Relaxed surfaces of Al2Zn3Ge3Ni6 (Ia-3)

Miller indices refer to the conventional cell with roughly a = 11.3 Å. A slab's termination, or an adsorbate's site, needn't be the most stable one. Unless it was free, the lattice is the bulk crystal's, which may come from another functional.

A (110) slab (8 Al, 12 Ge, 24 Ni and 12 Zn atoms), relaxed in RPBE with the first 28 atoms held:
56
Lattice="9.9956 0 0 -3.3319 9.4239 0 0 0 20.3728" pbc="T T F"
Ni 2.475 0.023 9.017
Zn 8.224 4.787 9.03
Ni -0.803 2.487 9.101
Ge 3.399 4.665 9.078
Ni 2.529 6.952 9.075
Ge 9.929 0.047 9.241
Ni 4.135 2.225 9.218
Al 1.666 2.356 9.16
Al 6.664 2.356 9.16
Al 0 7.068 9.16
Al 4.998 7.068 9.16
Ni -2.529 7.184 9.244
Ni 0.857 4.688 9.302
Zn 1.771 9.349 9.289
Zn 8.435 1.103 11.071
Ni 2.612 3.548 11.108
Ni -0.952 5.822 11.149
Ge 3.265 8.293 11.118
Ge 3.265 1.083 11.2
Ni 7.616 3.456 11.233
Zn 5.103 3.683 11.2
Ge 6.597 5.795 11.2
Ni 4.051 5.976 11.167
Zn -1.56 8.395 11.2
Ni 5.806 1.29 11.292
Ge 0.067 3.487 11.282
Zn 1.56 5.965 11.329
Ni 5.806 8.111 11.251
Ge 3.247 1.141 6.926
Zn -1.559 8.069 6.948
Zn 8.239 1.063 7.032
Ge 0.028 3.542 7.022
Zn 1.313 5.843 7.05
Ge 3.375 8.347 7.014
Ni 7.49 3.441 7.141
Ge 6.66 5.806 7.058
Ni 5.683 1.208 7.194
Zn 4.983 3.617 7.172
Ni 4.201 6.055 7.23
Ni 5.899 8.144 7.228
Ni 0.789 1.147 7.262
Ni 0.961 8.336 7.268
Ni 7.483 0.021 13.046
Ni 4.063 2.316 13.091
Ni -2.326 7.098 13.075
Ni 8.944 2.335 13.177
Al 3.397 4.714 13.234
Ni 2.625 7.124 13.197
Al 0.01 0.017 13.283
Zn 1.531 2.319 13.31
Al 8.265 4.737 13.313
Ge 0.106 7.103 13.286
Ni -0.765 9.403 13.266
Al 1.694 9.418 13.415
Ge 6.534 2.33 13.46
Zn 5.114 7.058 13.526

A (110) slab (8 Al, 12 Ge, 24 Ni and 12 Zn atoms), relaxed in RPBE with the first 28 atoms held:
56
Lattice="9.9956 0 0 -3.3319 9.4239 0 0 0 20.3728" pbc="T T F"
Ge 3.247 1.141 5.676
Zn -1.559 8.069 5.698
Zn 8.239 1.063 5.782
Ge 0.028 3.542 5.772
Zn 1.313 5.843 5.8
Ge 6.66 5.806 5.808
Ge 3.375 8.347 5.764
Ni 5.683 1.208 5.944
Ni 7.49 3.441 5.891
Zn 4.983 3.617 5.922
Ni 0.789 1.147 6.012
Ni 4.201 6.055 5.98
Ni 5.899 8.144 5.978
Ni 0.961 8.336 6.018
Ni 2.475 0.023 7.767
Ge 3.399 4.665 7.828
Zn 8.224 4.787 7.78
Ni 2.529 6.952 7.825
Al 1.666 2.356 7.91
Al 6.664 2.356 7.91
Ni -0.803 2.487 7.851
Al 0 7.068 7.91
Al 4.998 7.068 7.91
Ge 9.929 0.047 7.991
Ni 4.135 2.225 7.968
Ni -2.529 7.184 7.994
Zn 1.771 9.349 8.039
Ni 0.857 4.688 8.052
Zn 8.398 1.096 9.767
Ni -0.948 5.808 9.838
Ge 3.32 1.088 9.947
Ni 2.611 3.547 9.872
Ni 7.603 3.481 9.915
Ni 4.045 5.972 9.887
Ge 3.253 8.298 9.892
Zn -1.526 8.358 9.904
Ni 5.836 1.307 10.001
Zn 5.121 3.685 9.957
Ge 6.61 5.81 10.049
Ni 5.782 8.092 10.007
Ge 0.082 3.514 10.109
Zn 1.519 5.968 10.107
Ni 7.497 0.037 11.791
Ni 4.079 2.322 11.846
Ni -2.3 7.116 11.831
Ni 8.931 2.336 11.905
Al 0.019 0.029 11.995
Al 3.411 4.725 11.979
Ni 2.627 7.127 11.956
Ni -0.759 9.403 11.984
Zn 1.548 2.308 12.061
Al 8.297 4.744 12.051
Ge 0.116 7.114 12.074
Al 5.035 0.004 12.165
Ge 6.537 2.338 12.199
Zn 5.109 7.071 12.293

A (110) slab (8 Al, 12 Ge, 24 Ni and 12 Zn atoms), relaxed in RPBE with the first 28 atoms held:
56
Lattice="9.9956 0 0 -3.3319 9.4239 0 0 0 20.3728" pbc="T T F"
Zn 5.114 7.058 5.597
Ge 6.534 2.33 5.663
Al 1.694 9.418 5.707
Al 0.01 0.017 5.84
Zn 1.531 2.319 5.813
Al 8.265 4.737 5.81
Ge 0.106 7.103 5.836
Ni 8.944 2.335 5.945
Al 3.397 4.714 5.888
Ni 2.625 7.124 5.926
Ni -0.765 9.403 5.856
Ni 4.063 2.316 6.032
Ni -2.326 7.098 6.047
Ni 7.483 0.021 6.077
Ni 5.806 1.29 7.831
Ge 0.067 3.487 7.841
Zn 1.56 5.965 7.794
Ge 3.265 1.083 7.923
Ni 7.616 3.456 7.89
Zn 5.103 3.683 7.923
Ge 6.597 5.795 7.923
Ni 5.806 8.111 7.872
Zn -1.56 8.395 7.923
Ni 2.612 3.548 8.015
Ni -0.952 5.822 7.974
Ni 4.051 5.976 7.956
Ge 3.265 8.293 8.005
Zn 8.435 1.103 8.052
Ni 0.846 4.681 9.793
Ni -2.534 7.202 9.836
Zn 1.784 9.352 9.79
Ge 9.939 0.074 9.937
Ni 4.12 2.216 9.885
Al -0.022 7.082 9.944
Al 4.996 7.105 9.921
Ni 2.491 0.033 10.048
Al 6.677 2.344 9.964
Ni -0.774 2.508 9.971
Ni 2.48 6.921 10.032
Al 1.691 2.401 10.112
Ge 3.363 4.64 10.111
Zn 8.248 4.834 10.136
Ni 0.964 8.338 11.822
Ni 0.79 1.129 11.92
Ni 5.684 1.203 11.912
Zn 4.993 3.612 11.945
Ni 4.215 6.073 11.861
Ni 5.89 8.145 11.892
Ni 7.482 3.44 11.978
Zn 8.24 1.073 12.106
Ge -0.007 3.532 12.126
Zn 1.228 5.848 12.072
Ge 6.652 5.814 12.061
Ge 3.37 8.348 12.078
Ge 3.253 1.116 12.197
Zn -1.561 8.068 12.151

A (110) slab with H added as an adsorbate (8 Al, 12 Ge, 1 H, 24 Ni and 12 Zn atoms), relaxed in RPBE with the first 28 atoms held:
57
Lattice="9.9956 0 0 -3.3319 9.4239 0 0 0 20.3728" pbc="T T F"
Zn 5.114 7.058 5.597
Ge 6.534 2.33 5.663
Al 1.694 9.418 5.707
Al 0.01 0.017 5.84
Zn 1.531 2.319 5.813
Al 8.265 4.737 5.81
Ge 0.106 7.103 5.836
Ni 8.944 2.335 5.945
Al 3.397 4.714 5.888
Ni 2.625 7.124 5.926
Ni -0.765 9.403 5.856
Ni 4.063 2.316 6.032
Ni -2.326 7.098 6.047
Ni 7.483 0.021 6.077
Ni 5.806 1.29 7.831
Ge 0.067 3.487 7.841
Zn 1.56 5.965 7.794
Ge 3.265 1.083 7.923
Ni 7.616 3.456 7.89
Zn 5.103 3.683 7.923
Ge 6.597 5.795 7.923
Ni 5.806 8.111 7.872
Zn -1.56 8.395 7.923
Ni 2.612 3.548 8.015
Ni -0.952 5.822 7.974
Ni 4.051 5.976 7.956
Ge 3.265 8.293 8.005
Zn 8.435 1.103 8.052
Ni 0.834 4.689 9.791
Ni -2.533 7.199 9.846
Zn 1.824 9.379 9.826
Ge 9.951 0.074 9.935
Ni 4.134 2.217 9.894
Al 6.677 2.358 9.935
Al -0.019 7.09 9.949
Al 4.998 7.108 9.924
Ni -0.79 2.509 9.984
Ni 2.477 6.933 10.038
Ni 2.503 0.04 10.05
Al 1.69 2.407 10.105
Ge 3.345 4.655 10.095
Zn 8.244 4.831 10.182
Ni 0.984 8.358 11.831
Ni 0.82 1.129 11.917
Zn 4.949 3.652 11.92
Ni 4.208 6.076 11.864
Ni 5.895 8.141 11.897
Ni 5.729 1.274 11.997
Ni 7.441 3.373 12.018
Zn 8.307 1.046 12.131
Ge -0.007 3.518 12.14
Zn 1.233 5.847 12.072
Ge 6.645 5.81 12.093
Zn -1.55 8.072 12.147
Ge 3.376 8.338 12.089
Ge 3.268 1.122 12.209
H 6.714 2.216 12.976

A (110) slab with H added as an adsorbate (8 Al, 12 Ge, 1 H, 24 Ni and 12 Zn atoms), relaxed in RPBE with the first 28 atoms held:
57
Lattice="9.9956 0 0 -3.3319 9.4239 0 0 0 20.3728" pbc="T T F"
Zn 5.114 7.058 5.597
Ge 6.534 2.33 5.663
Al 1.694 9.418 5.707
Al 0.01 0.017 5.84
Zn 1.531 2.319 5.813
Al 8.265 4.737 5.81
Ge 0.106 7.103 5.836
Ni 8.944 2.335 5.945
Al 3.397 4.714 5.888
Ni 2.625 7.124 5.926
Ni -0.765 9.403 5.856
Ni 4.063 2.316 6.032
Ni -2.326 7.098 6.047
Ni 7.483 0.021 6.077
Ni 5.806 1.29 7.831
Ge 0.067 3.487 7.841
Zn 1.56 5.965 7.794
Ge 3.265 1.083 7.923
Ni 7.616 3.456 7.89
Zn 5.103 3.683 7.923
Ge 6.597 5.795 7.923
Ni 5.806 8.111 7.872
Zn -1.56 8.395 7.923
Ni 2.612 3.548 8.015
Ni -0.952 5.822 7.974
Ni 4.051 5.976 7.956
Ge 3.265 8.293 8.005
Zn 8.435 1.103 8.052
Ni 0.848 4.694 9.798
Zn 1.76 9.334 9.817
Ge 9.934 0.07 9.93
Ni 4.128 2.219 9.882
Al -0.005 7.083 9.913
Al 5.008 7.105 9.926
Ni -2.509 7.212 9.863
Al 6.68 2.333 9.97
Ni -0.769 2.506 9.984
Ni 2.489 6.927 10.016
Ni 2.491 0.03 10.052
Al 1.691 2.399 10.087
Ge 3.387 4.64 10.095
Zn 8.256 4.838 10.146
Ni 0.802 1.129 11.905
Ni 5.671 1.176 11.918
Ni 4.201 6.066 11.865
Ni 5.894 8.137 11.905
Ni 0.945 8.262 11.895
Ni 7.49 3.436 11.979
Zn 4.997 3.607 11.963
Zn 8.245 1.066 12.098
Ge 0.013 3.532 12.13
Zn 1.408 5.772 12.056
Ge 6.641 5.807 12.075
Ge 3.38 8.338 12.11
Ge 3.254 1.149 12.185
Zn -1.587 8.099 12.189
H 0.065 7.376 12.877

A (110) slab with H added as an adsorbate (8 Al, 12 Ge, 1 H, 24 Ni and 12 Zn atoms), relaxed in RPBE with the first 28 atoms held:
57
Lattice="9.9956 0 0 -3.3319 9.4239 0 0 0 20.3728" pbc="T T F"
Ge 3.247 1.141 5.676
Zn -1.559 8.069 5.698
Zn 8.239 1.063 5.782
Ge 0.028 3.542 5.772
Zn 1.313 5.843 5.8
Ge 6.66 5.806 5.808
Ge 3.375 8.347 5.764
Ni 5.683 1.208 5.944
Ni 7.49 3.441 5.891
Zn 4.983 3.617 5.922
Ni 0.789 1.147 6.012
Ni 4.201 6.055 5.98
Ni 5.899 8.144 5.978
Ni 0.961 8.336 6.018
Ni 2.475 0.023 7.767
Ge 3.399 4.665 7.828
Zn 8.224 4.787 7.78
Ni 2.529 6.952 7.825
Al 1.666 2.356 7.91
Al 6.664 2.356 7.91
Ni -0.803 2.487 7.851
Al 0 7.068 7.91
Al 4.998 7.068 7.91
Ge 9.929 0.047 7.991
Ni 4.135 2.225 7.968
Ni -2.529 7.184 7.994
Zn 1.771 9.349 8.039
Ni 0.857 4.688 8.052
Zn 8.39 1.099 9.767
Ni -0.956 5.813 9.839
Ge 3.31 1.083 9.924
Ni 2.616 3.525 9.891
Ni 7.592 3.484 9.919
Ni 4.044 5.963 9.89
Ge 3.261 8.286 9.884
Zn -1.512 8.371 9.923
Ni 5.811 1.3 10.02
Zn 5.115 3.675 9.995
Ni 5.78 8.096 10.011
Ge 0.065 3.518 10.09
Ge 6.607 5.816 10.061
Zn 1.515 5.959 10.109
Ni 7.5 0.036 11.79
Ni -2.284 7.129 11.84
Ni 4.034 2.284 11.908
Ni 8.924 2.339 11.904
Al 0.013 0.025 12.012
Zn 1.492 2.321 12.013
Al 3.42 4.72 11.992
Ni 2.634 7.106 11.952
Ni 2.592 0.001 12.054
Al 8.304 4.747 12.058
Ge 0.123 7.089 12.091
Al 1.731 9.38 12.107
Ge 6.538 2.338 12.199
Zn 5.112 7.069 12.304
H 3.596 1.009 12.962
